Relaxed structures: HfSi2 on BeTe(110)

The contact is strained to fit the semiconductor's face, in one or more orientations, and the learned potential PET-MAD chose the terminations. DFT then relaxed each cell, with the semiconductor's middle held.

A periodic cell with two interfaces (Be50Hf30Si49Te57), relaxed in r2SCAN:
186
Lattice="8.0047 5.6602 0 -8.0047 5.6602 0 1.2312 -0.6597 42.6443" pbc="T T T"
Be -2.001 2.83 0
Be 2.001 2.83 0
Te -4.002 4.245 0
Te 0 4.245 0
Te 4.002 4.245 0
Be -2.001 8.49 0
Be 2.001 8.49 0
Te 0 9.905 0
Te 2.001 1.415 2.001
Be -4.002 5.66 2.001
Be 0 5.66 2.001
Be 4.002 5.66 2.001
Be 8.005 5.66 2.001
Te -2.001 7.075 2.001
Te 2.001 7.075 2.001
Te 6.004 7.075 2.001
Be -2.001 2.83 4.002
Be 2.001 2.83 4.002
Te -4.002 4.245 4.002
Te 0 4.245 4.002
Te 4.002 4.245 4.002
Be -2.001 8.49 4.002
Be 2.001 8.49 4.002
Te 0 9.905 4.002
Te 2.001 1.415 6.003
Be -4.002 5.66 6.003
Be 0 5.66 6.003
Be 4.002 5.66 6.003
Be 8.005 5.66 6.003
Te -2.001 7.075 6.003
Te 2.001 7.075 6.003
Te 6.004 7.075 6.003
Be 1.999 2.873 7.945
Be -2.002 2.833 7.998
Te -4.003 4.251 8.016
Te -0.017 4.26 8.033
Te 4.019 4.256 8.036
Be -1.998 8.489 8.011
Be 2.004 8.5 7.96
Te 0.004 9.91 8.029
Te 1.998 1.474 9.903
Te 2.005 7.026 9.889
Be -4.023 5.695 10.019
Be 8.025 5.689 10.04
Te -2.023 7.081 10.018
Te 6.027 7.073 9.998
Be -0.03 5.674 10.074
Be 4.034 5.656 10.092
Be 2.024 8.617 11.645
Be 2.019 3.025 11.817
Be -2.035 2.923 11.872
Te -3.996 4.274 12.034
Be -2.005 8.501 11.987
Te -0.019 9.882 12.077
Te -0.017 4.309 12.184
Te 4.027 4.324 12.198
Te 2.063 1.238 13.348
Te 1.99 7.268 13.679
Te 5.631 7.315 14.014
Te -1.84 7.272 14.147
Hf 0.227 5.391 15.154
Hf 0.231 9.155 15.208
Hf 0.169 1.63 15.332
Hf 3.684 5.486 15.36
Hf -4.391 3.394 15.45
Hf -4.306 7.274 15.543
Si -1.669 3.627 16.102
Si 6.359 5.268 16.148
Si 1.859 3.556 16.192
Si -6.18 5.337 16.268
Si 1.538 7.256 16.541
Si 4.048 3.552 17.227
Si -3.977 5.354 17.248
Si 3.807 7.254 17.352
Si -0.886 1.614 17.717
Si -0.852 5.365 17.701
Si -0.857 9.193 17.724
Hf 1.853 1.618 18.319
Hf 1.865 5.357 18.393
Hf 1.858 9.174 18.407
Hf -2.717 3.458 18.692
Hf 5.29 5.425 18.709
Hf -2.693 7.275 18.651
Si -0.022 3.513 19.284
Si 7.986 5.381 19.309
Si -0.007 7.261 19.298
Si 3.333 3.483 19.613
Si -4.677 5.398 19.623
Si 3.266 7.27 19.718
Si 5.507 3.502 20.582
Si -2.498 5.383 20.576
Si 5.481 7.277 20.615
Si 0.776 1.615 20.904
Si 0.785 5.384 20.926
Si 0.78 9.171 20.938
Hf -4.538 3.513 21.619
Hf 3.47 5.374 21.614
Hf -4.544 7.264 21.594
Hf -1.066 3.496 21.897
Hf 6.931 5.388 21.903
Hf -1.077 7.276 21.873
Si 1.622 3.494 22.545
Si -6.399 5.379 22.572
Si 1.606 7.277 22.563
Si 4.892 3.491 22.902
Si -3.094 5.375 22.903
Si 4.894 7.28 22.936
Si -0.892 1.615 23.839
Si -0.908 5.394 23.82
Si -0.938 9.158 23.85
Si 2.391 1.601 24.165
Si 2.385 5.401 24.152
Si 2.384 9.17 24.18
Hf 5.081 5.389 24.835
Hf -2.917 7.249 24.813
Hf -2.913 3.504 24.87
Hf 0.555 3.523 25.097
Hf 0.513 7.293 25.126
Hf 8.524 5.354 25.153
Si 3.26 3.485 25.755
Si -4.767 5.378 25.81
Si 3.206 7.287 25.795
Si -1.492 1.641 26.204
Si -1.496 5.365 26.181
Si -1.581 9.126 26.213
Si 0.77 1.62 27.024
Si 0.658 5.374 27.067
Si 3.927 5.456 27.322
Si 0.479 9.165 27.308
Si -3.976 7.23 27.378
Si -3.955 3.487 27.476
Hf 6.553 5.401 28.056
Hf -1.337 7.167 28.133
Hf -1.261 3.528 28.231
Hf 2.231 3.491 28.214
Hf -5.842 5.337 28.275
Hf 2.065 7.293 28.316
Si 4.697 7.193 28.905
Si -3.227 5.447 29.121
Te 0.34 1.44 29.7
Te 0.775 5.191 30.054
Te 5.039 3.713 30.216
Te 1.533 9.208 30.576
Be 3.519 7.849 30.771
Te -2.501 3.553 30.945
Be -2.885 6.995 30.859
Be 5.269 4.911 32.539
Be 1.1 5.264 32.567
Te -4.694 6.463 32.6
Be -6.67 4.948 32.652
Te 7.287 6.282 32.664
Te 3.287 6.379 32.655
Te -0.928 6.632 32.7
Be -2.733 5.069 32.904
Te 1.203 3.629 34.507
Be -0.732 2.124 34.613
Be 3.23 2.196 34.616
Te 5.206 3.62 34.636
Te 1.273 9.224 34.649
Te -2.748 3.519 34.715
Be 3.254 7.799 34.658
Be -0.815 7.914 34.716
Te -0.77 0.755 36.641
Be -6.774 5.001 36.641
Be -2.771 5.001 36.641
Be 1.231 5.001 36.641
Be 5.234 5.001 36.641
Te -4.772 6.416 36.641
Te -0.77 6.416 36.641
Te 3.232 6.416 36.641
Be -0.77 2.17 38.642
Be 3.232 2.17 38.642
Te -2.771 3.585 38.642
Te 1.231 3.585 38.642
Te 5.234 3.585 38.642
Be -0.77 7.831 38.642
Be 3.232 7.831 38.642
Te 1.231 9.246 38.642
Te -0.77 0.755 40.643
Be -6.774 5.001 40.643
Be -2.771 5.001 40.643
Be 1.231 5.001 40.643
Be 5.234 5.001 40.643
Te -4.772 6.416 40.643
Te -0.77 6.416 40.643
Te 3.232 6.416 40.643
